Relaxed structures: Fm-3m LiCl(100) on R-3m NaInS2(10-14)

9 cells of LiCl(100) on 4 of NaInS2(10-14), with [01-1] along [4-40-1]; the film is strained by +3.6% and −0.1% in the plane and −0.9% along its normal. The learned potential PET-MAD placed the film on the substrate, for up to three pairs of terminations. DFT then relaxed up to 6 Å on each side of the interface, with the rest of the substrate held and the rest of the film rigid, and the same atoms of each slab alone.

The interface (72 Cl, 28 In, 72 Li, 28 Na and 56 S atoms), relaxed in r2SCAN+rVV10:
256
Lattice="7.6152 7.9018 0 -7.6152 7.9018 0 0 0 51.2" pbc="T T F"
S -5.707 6.941 6.747
S -1.899 6.941 6.747
S 1.908 6.941 6.747
S 5.716 6.941 6.747
Na -3.805 4.764 6.907
Na 0.003 4.764 6.907
Na 3.811 4.764 6.907
Na 0.003 12.666 6.907
S -1.905 2.556 7.045
S 1.902 2.556 7.045
S -1.905 10.458 7.045
S 1.902 10.458 7.045
In 0.003 0.693 7.182
In -3.805 8.595 7.182
In 0.003 8.595 7.182
In 3.81 8.595 7.182
S 0 0.837 9.718
In -1.904 2.686 9.695
In 1.904 2.686 9.695
Na -5.711 6.601 9.655
Na -1.904 6.601 9.655
Na 1.904 6.601 9.655
Na 5.711 6.601 9.655
S -3.807 8.739 9.718
S 0 8.739 9.718
S 3.808 8.739 9.718
In -1.904 10.588 9.695
In 1.904 10.588 9.695
S -3.808 4.488 9.786
S 0 4.488 9.786
S 3.808 4.488 9.786
S 0 12.389 9.786
S -1.904 2.686 12.354
S 1.904 2.686 12.354
S -1.904 10.588 12.354
S 1.904 10.588 12.354
Na 0 0.563 12.453
In -3.808 4.514 12.453
In 0 4.514 12.453
In 3.808 4.514 12.453
Na -3.808 8.465 12.453
Na 0 8.465 12.453
Na 3.808 8.465 12.453
In 0 12.416 12.453
S -5.711 6.342 12.551
S -1.904 6.342 12.551
S 1.904 6.342 12.551
S 5.711 6.342 12.551
S -3.808 4.521 15.094
S 0 4.521 15.094
S 3.808 4.521 15.094
S 0 12.422 15.094
Na -1.904 2.398 15.193
Na 1.904 2.398 15.193
In -5.711 6.349 15.193
In -1.904 6.348 15.193
In 1.904 6.348 15.193
In 5.711 6.349 15.193
Na -1.904 10.299 15.193
Na 1.904 10.299 15.193
S 0 0.275 15.291
S -3.808 8.176 15.291
S 0 8.176 15.291
S 3.808 8.176 15.291
S -5.711 6.355 17.834
S -1.904 6.355 17.834
S 1.904 6.355 17.834
S 5.711 6.355 17.834
In 0 0.281 17.932
Na -3.808 4.232 17.932
Na 0 4.232 17.932
Na 3.808 4.232 17.932
In -3.808 8.183 17.932
In 0 8.183 17.932
In 3.808 8.183 17.932
Na 0 12.134 17.932
S -1.904 2.109 18.031
S 1.904 2.109 18.031
S -1.904 10.011 18.031
S 1.904 10.011 18.031
S 0.01 0.3 20.611
S -3.819 8.203 20.612
S -0.009 8.209 20.595
S 3.815 8.212 20.594
In -1.908 2.105 20.689
In 1.902 2.116 20.686
S -0.009 3.941 20.65
S -3.819 3.974 20.681
Na -5.707 6.096 20.731
Na -1.892 6.098 20.73
Na 1.905 6.103 20.698
Na 5.698 6.1 20.727
In -1.897 10.008 20.69
In 1.902 9.997 20.692
S -3.801 11.842 20.65
S 0.011 11.878 20.679
In -3.792 4.07 23.21
In 0.014 4.101 23.185
In 3.797 4.098 23.187
In -0.014 11.973 23.206
S -1.894 2.239 23.323
S -1.915 10.14 23.325
S 1.901 10.123 23.31
S 1.9 2.263 23.357
S 1.908 5.788 23.476
Na -7.58 7.92 23.521
Na -3.849 7.924 23.515
S -1.881 5.748 23.592
S -1.924 13.651 23.588
Na -0.04 7.959 23.695
Na 3.846 7.96 23.689
S 1.907 13.604 23.783
Li 1.896 13.558 26.432
Cl -0.621 8.302 26.577
Cl 4.399 8.31 26.575
Cl -0.651 3.071 26.722
Cl -5.719 8.361 26.661
Cl -3.185 10.991 26.717
Cl -3.23 5.711 26.846
Li -0.705 5.669 26.834
Li 4.489 5.666 26.831
Cl 1.887 10.949 26.782
Cl -0.594 13.616 26.847
Li 1.902 3.111 26.881
Cl 1.888 5.689 26.916
Li -0.661 11.031 26.929
Li 4.434 10.978 26.93
Li -3.172 8.295 26.98
Li 1.889 8.342 26.96
Li 6.975 8.35 26.977
Cl 1.892 3.035 29.312
Li -0.634 3.103 29.278
Li -3.233 5.687 29.297
Cl -0.672 5.712 29.309
Li 1.89 5.681 29.302
Cl 4.454 5.717 29.307
Li -5.721 8.28 29.266
Li -0.631 8.308 29.322
Cl 1.89 8.343 29.327
Li 4.415 8.3 29.33
Cl -3.168 8.362 29.318
Cl 6.953 8.358 29.319
Cl -0.656 10.933 29.312
Cl 4.436 10.931 29.311
Li -3.2 11.008 29.277
Li 1.889 11.053 29.267
Li -0.597 13.597 29.297
Cl 1.893 13.615 29.334
Cl -0.648 3.067 31.822
Li 1.891 3.067 31.822
Cl -3.186 5.701 31.822
Li -0.648 5.701 31.822
Cl 1.891 5.701 31.822
Li 4.429 5.701 31.822
Cl -5.724 8.335 31.822
Li -3.186 8.335 31.822
Cl -0.648 8.335 31.822
Li 1.891 8.335 31.822
Cl 4.429 8.335 31.822
Li 6.968 8.335 31.822
Cl -3.186 10.969 31.822
Li -0.648 10.969 31.822
Cl 1.891 10.969 31.822
Li 4.429 10.969 31.822
Cl -0.648 13.603 31.822
Li 1.891 13.603 31.822
Li -0.648 3.067 34.34
Cl 1.891 3.067 34.34
Li -3.186 5.701 34.34
Cl -0.648 5.701 34.34
Li 1.891 5.701 34.34
Cl 4.429 5.701 34.34
Li -5.724 8.335 34.34
Cl -3.186 8.335 34.34
Li -0.648 8.335 34.34
Cl 1.891 8.335 34.34
Li 4.429 8.335 34.34
Cl 6.968 8.335 34.34
Li -3.186 10.969 34.34
Cl -0.648 10.969 34.34
Li 1.891 10.969 34.34
Cl 4.429 10.969 34.34
Li -0.648 13.603 34.34
Cl 1.891 13.603 34.34
Cl -0.648 3.067 36.859
Li 1.891 3.067 36.859
Cl -3.186 5.701 36.859
Li -0.648 5.701 36.859
Cl 1.891 5.701 36.859
Li 4.429 5.701 36.859
Cl -5.724 8.335 36.859
Li -3.186 8.335 36.859
Cl -0.648 8.335 36.859
Li 1.891 8.335 36.859
Cl 4.429 8.335 36.859
Li 6.968 8.335 36.859
Cl -3.186 10.969 36.859
Li -0.648 10.969 36.859
Cl 1.891 10.969 36.859
Li 4.429 10.969 36.859
Cl -0.648 13.603 36.859
Li 1.891 13.603 36.859
Li -0.648 3.067 39.378
Cl 1.891 3.067 39.378
Li -3.186 5.701 39.378
Cl -0.648 5.701 39.378
Li 1.891 5.701 39.378
Cl 4.429 5.701 39.378
Li -5.724 8.335 39.378
Cl -3.186 8.335 39.378
Li -0.648 8.335 39.378
Cl 1.891 8.335 39.378
Li 4.429 8.335 39.378
Cl 6.968 8.335 39.378
Li -3.186 10.969 39.378
Cl -0.648 10.969 39.378
Li 1.891 10.969 39.378
Cl 4.429 10.969 39.378
Li -0.648 13.603 39.378
Cl 1.891 13.603 39.378
Cl -0.649 3.064 41.87
Li 1.899 3.076 41.934
Cl -3.187 5.698 41.87
Li -0.639 5.71 41.934
Cl 1.89 5.698 41.87
Li 4.438 5.71 41.934
Cl -5.725 8.332 41.87
Li -3.177 8.344 41.934
Cl -0.648 8.332 41.87
Li 1.899 8.344 41.934
Cl 4.428 8.332 41.87
Li 6.976 8.344 41.934
Cl -3.187 10.966 41.87
Li -0.639 10.978 41.934
Cl 1.89 10.966 41.87
Li 4.438 10.978 41.934
Cl -0.648 13.6 41.87
Li 1.899 13.612 41.934
Li -0.646 3.072 44.281
Li -3.184 5.706 44.281
Li 1.893 5.706 44.281
Li -5.723 8.34 44.281
Li -0.646 8.34 44.281
Li 4.431 8.34 44.281
Li -3.184 10.974 44.281
Li 1.893 10.974 44.281
Li -0.646 13.608 44.281
Cl 1.892 3.066 44.453
Cl -0.646 5.699 44.453
Cl 4.431 5.699 44.453
Cl -3.184 8.333 44.453
Cl 1.892 8.333 44.453
Cl 6.969 8.333 44.453
Cl -0.646 10.967 44.453
Cl 4.431 10.967 44.453
Cl 1.892 13.601 44.453

The strained slab of Fm-3m LiCl(100) alone (72 Cl and 72 Li atoms), relaxed in r2SCAN+rVV10:
144
Lattice="7.6152 7.9018 0 -7.6152 7.9018 0 0 0 30.72" pbc="T T F"
Cl -0.651 3.058 6.51
Cl -3.185 5.705 6.508
Cl 1.89 5.693 6.505
Cl -5.725 8.332 6.514
Cl -0.647 8.328 6.514
Cl 4.426 8.333 6.513
Cl -3.181 10.967 6.51
Cl 1.891 10.968 6.511
Cl -0.649 13.6 6.509
Li 1.894 3.083 6.69
Li -0.653 5.721 6.689
Li 4.431 5.7 6.689
Li -3.185 8.323 6.689
Li 1.883 8.35 6.689
Li 6.965 8.358 6.689
Li -0.654 10.991 6.689
Li 4.431 10.954 6.689
Li 1.89 13.615 6.69
Li -0.647 3.077 9.019
Li -3.184 5.701 9.018
Li 1.89 5.701 9.011
Li -5.724 8.334 9.015
Li -0.644 8.334 9.02
Li 4.424 8.33 9.02
Li -3.188 10.976 9.018
Li 1.89 10.985 9.017
Li -0.651 13.606 9.017
Cl 1.891 3.067 9.088
Cl -0.647 5.697 9.088
Cl 4.429 5.699 9.087
Cl -3.185 8.331 9.092
Cl 1.891 8.331 9.09
Cl 6.966 8.331 9.091
Cl -0.646 10.97 9.091
Cl 4.429 10.97 9.09
Cl 1.892 13.601 9.085
Cl -0.648 3.067 11.584
Li 1.891 3.067 11.584
Cl -3.186 5.701 11.584
Li -0.648 5.701 11.584
Cl 1.891 5.701 11.584
Li 4.429 5.701 11.584
Cl -5.724 8.335 11.584
Li -3.186 8.335 11.584
Cl -0.648 8.335 11.584
Li 1.891 8.335 11.584
Cl 4.429 8.335 11.584
Li 6.968 8.335 11.584
Cl -3.186 10.969 11.584
Li -0.648 10.969 11.584
Cl 1.891 10.969 11.584
Li 4.429 10.969 11.584
Cl -0.648 13.603 11.584
Li 1.891 13.603 11.584
Li -0.648 3.067 14.102
Cl 1.891 3.067 14.102
Li -3.186 5.701 14.102
Cl -0.648 5.701 14.102
Li 1.891 5.701 14.102
Cl 4.429 5.701 14.102
Li -5.724 8.335 14.102
Cl -3.186 8.335 14.102
Li -0.648 8.335 14.102
Cl 1.891 8.335 14.102
Li 4.429 8.335 14.102
Cl 6.968 8.335 14.102
Li -3.186 10.969 14.102
Cl -0.648 10.969 14.102
Li 1.891 10.969 14.102
Cl 4.429 10.969 14.102
Li -0.648 13.603 14.102
Cl 1.891 13.603 14.102
Cl -0.648 3.067 16.621
Li 1.891 3.067 16.621
Cl -3.186 5.701 16.621
Li -0.648 5.701 16.621
Cl 1.891 5.701 16.621
Li 4.429 5.701 16.621
Cl -5.724 8.335 16.621
Li -3.186 8.335 16.621
Cl -0.648 8.335 16.621
Li 1.891 8.335 16.621
Cl 4.429 8.335 16.621
Li 6.968 8.335 16.621
Cl -3.186 10.969 16.621
Li -0.648 10.969 16.621
Cl 1.891 10.969 16.621
Li 4.429 10.969 16.621
Cl -0.648 13.603 16.621
Li 1.891 13.603 16.621
Li -0.648 3.067 19.14
Cl 1.891 3.067 19.14
Li -3.186 5.701 19.14
Cl -0.648 5.701 19.14
Li 1.891 5.701 19.14
Cl 4.429 5.701 19.14
Li -5.724 8.335 19.14
Cl -3.186 8.335 19.14
Li -0.648 8.335 19.14
Cl 1.891 8.335 19.14
Li 4.429 8.335 19.14
Cl 6.968 8.335 19.14
Li -3.186 10.969 19.14
Cl -0.648 10.969 19.14
Li 1.891 10.969 19.14
Cl 4.429 10.969 19.14
Li -0.648 13.603 19.14
Cl 1.891 13.603 19.14
Cl -0.649 3.064 21.631
Cl -3.187 5.698 21.631
Cl 1.89 5.698 21.631
Cl -5.725 8.332 21.631
Cl -0.648 8.332 21.631
Cl 4.428 8.332 21.631
Cl -3.187 10.966 21.631
Cl 1.89 10.966 21.631
Cl -0.648 13.6 21.631
Li 1.899 3.076 21.696
Li -0.639 5.71 21.696
Li 4.438 5.71 21.696
Li -3.177 8.344 21.696
Li 1.899 8.344 21.696
Li 6.976 8.344 21.696
Li -0.639 10.978 21.696
Li 4.438 10.978 21.696
Li 1.899 13.612 21.696
Li -0.646 3.072 24.042
Li -3.184 5.706 24.042
Li 1.893 5.706 24.042
Li -5.723 8.34 24.042
Li -0.646 8.34 24.042
Li 4.431 8.34 24.042
Li -3.184 10.974 24.042
Li 1.893 10.974 24.042
Li -0.646 13.608 24.042
Cl 1.892 3.066 24.215
Cl -0.646 5.699 24.215
Cl 4.431 5.699 24.215
Cl -3.184 8.333 24.215
Cl 1.892 8.333 24.215
Cl 6.969 8.333 24.215
Cl -0.646 10.967 24.215
Cl 4.431 10.967 24.215
Cl 1.892 13.601 24.215
